Relaxed crystal structures

PbGd2Te4 (P2/m), relaxed in r2SCAN+rVV10:
{"group": "P2/m", "cell": {"a": 7.6, "b": 4.429, "c": 7.839, "beta": 107.98}, "sites": [["Pb", "1a", 0, 0, 0], ["Gd", "1f", 0, 0.5, 0.5], ["Gd", "1g", 0.5, 0, 0.5], ["Te", "2m", 0.2469, 0, 0.7355], ["Te", "2n", 0.2614, 0.5, 0.2574]]}

YbBi2Te4 (R-3m), relaxed in r2SCAN+rVV10:
{"group": "R-3m", "cell": {"a": 4.411, "c": 42.465}, "sites": [["Yb", "3a", 0, 0, 0], ["Bi", "6c", 0, 0, 0.4251], ["Te", "6c", 0, 0, 0.1313], ["Te", "6c", 0, 0, 0.291]]}

Bi2FeTe4 (R-3m), relaxed in r2SCAN+rVV10:
{"group": "R-3m", "cell": {"a": 4.272, "c": 41.529}, "sites": [["Fe", "3a", 0, 0, 0], ["Bi", "6c", 0, 0, 0.4201], ["Te", "6c", 0, 0, 0.129], ["Te", "6c", 0, 0, 0.2985]]}

GeTa2Te4 (P2/m), relaxed in r2SCAN+rVV10:
{"group": "P2/m", "cell": {"a": 6.896, "b": 3.591, "c": 7.733, "beta": 106.49}, "sites": [["Ge", "1a", 0, 0, 0], ["Ta", "2n", 0.2961, 0.5, -0.0005], ["Te", "2n", 0.0923, 0.5, 0.2886], ["Te", "2m", 0.5754, 0, 0.2392]]}

YbTa2Te4 (Pmm2), relaxed in r2SCAN+rVV10:
{"group": "Pmm2", "cell": {"a": 3.769, "b": 7.963, "c": 6.418}, "sites": [["Ta", "1a", 0, 0, 0], ["Ta", "1c", 0.5, 0, 0.4872], ["Te", "2g", 0, 0.227, 0.3265], ["Te", "2h", 0.5, 0.2205, 0.8288], ["Yb", "1b", 0, 0.5, 0.669]]}

YbLu2Te4 (P2/m), relaxed in r2SCAN+rVV10:
{"group": "P2/m", "cell": {"a": 7.357, "b": 4.288, "c": 7.51, "beta": 108.24}, "sites": [["Yb", "1a", 0, 0, 0], ["Lu", "1f", 0, 0.5, 0.5], ["Lu", "1g", 0.5, 0, 0.5], ["Te", "2m", 0.2487, 0, 0.7409], ["Te", "2n", 0.26, 0.5, 0.2529]]}

YbLu2Te4 (R-3m), relaxed in r2SCAN+rVV10:
{"group": "R-3m", "cell": {"a": 4.305, "c": 41.997}, "sites": [["Yb", "3a", 0, 0, 0], ["Lu", "6c", 0, 0, 0.4236], ["Te", "6c", 0, 0, 0.1268], ["Te", "6c", 0, 0, 0.2892]]}

YbLu2Te4 (Cmmm), relaxed in r2SCAN+rVV10:
{"group": "Cmmm", "cell": {"a": 8.594, "b": 11.812, "c": 4.289}, "sites": [["Yb", "2a", 0, 0, 0], ["Lu", "4f", 0.25, 0.25, 0.5], ["Te", "4h", 0.2554, 0, 0.5], ["Te", "4i", 0, 0.2617, 0]]}

YbLu2Te4 (Cm), relaxed in r2SCAN+rVV10:
{"group": "Cm", "cell": {"a": 14.18, "b": 4.297, "c": 7.486, "beta": 101.33}, "sites": [["Yb", "2a", 0.75, 0, 0.25], ["Lu", "2a", 0.4981, 0, 0.5], ["Lu", "2a", 0.2512, 0, 0.7662], ["Te", "2a", 0.1224, 0, 0.3876], ["Te", "2a", 0.8791, 0, 0.6392], ["Te", "2a", 0.6258, 0, 0.8684], ["Te", "2a", 0.3785, 0, 0.1307]]}

YbLu2Te4 (C2/m), relaxed in r2SCAN+rVV10:
{"group": "C2/m", "cell": {"a": 14.473, "b": 4.289, "c": 7.389, "beta": 99.95}, "sites": [["Yb", "2a", 0, 0, 0], ["Lu", "4i", 0.7475, 0, 0.2563], ["Te", "4i", 0.3711, 0, 0.1268], ["Te", "4i", 0.1276, 0, 0.3782]]}

NiHf2Te4 (Pm), relaxed in r2SCAN+rVV10:
{"group": "Pm", "cell": {"a": 7.049, "b": 4.046, "c": 6.861, "beta": 89.44}, "sites": [["Hf", "1a", 0.005, 0, 0], ["Hf", "1b", 0.4777, 0.5, -0.007], ["Te", "1a", 0.321, 0, 0.2651], ["Te", "1b", 0.8323, 0.5, 0.2735], ["Te", "1a", 0.6627, 0, 0.7537], ["Te", "1b", 0.1543, 0.5, 0.7457], ["Ni", "1a", 0.6637, 0, 0.1272]]}

NiHf2Te4 (Cm), relaxed in r2SCAN+rVV10:
{"group": "Cm", "cell": {"a": 14.151, "b": 4.044, "c": 7.048, "beta": 99.16}, "sites": [["Hf", "2a", 0, 0, 0.005], ["Hf", "2a", 0.4965, 0, 0.4765], ["Te", "2a", 0.1303, 0, 0.3654], ["Te", "2a", 0.6342, 0, 0.8783], ["Te", "2a", 0.8789, 0, 0.6221], ["Te", "2a", 0.3749, 0, 0.1119], ["Ni", "2a", 0.0625, 0, 0.685]]}

ArW2Te4 (P-3m1), relaxed in r2SCAN+rVV10:
{"group": "P-3m1", "cell": {"a": 3.541, "c": 17.672}, "sites": [["Ar", "1a", 0, 0, 0], ["Te", "2d", "1/3", "2/3", 0.1973], ["W", "2d", "2/3", "1/3", 0.299], ["Te", "2d", "1/3", "2/3", 0.4009]]}

WTe2 (C2/m), relaxed in r2SCAN+rVV10:
{"group": "C2/m", "cell": {"a": 14.796, "b": 3.494, "c": 6.282, "beta": 102.76}, "sites": [["W", "4i", 0.257, 0, 0.1815], ["Te", "4i", 0.8938, 0, 0.1567], ["Te", "4i", 0.3512, 0, 0.6255]]}

W2KrTe4 (P-3m1), relaxed in r2SCAN+rVV10:
{"group": "P-3m1", "cell": {"a": 3.553, "c": 17.874}, "sites": [["Kr", "1a", 0, 0, 0], ["Te", "2d", "1/3", "2/3", 0.2014], ["W", "2d", "2/3", "1/3", 0.3016], ["Te", "2d", "1/3", "2/3", 0.4021]]}

W2KrTe4 (P-3m1), relaxed in r2SCAN:
{"group": "P-3m1", "cell": {"a": 3.578, "c": 18.767}, "sites": [["Kr", "1a", 0, 0, 0], ["Te", "2d", "1/3", "2/3", 0.2086], ["W", "2d", "2/3", "1/3", 0.3038], ["Te", "2d", "1/3", "2/3", 0.399]]}
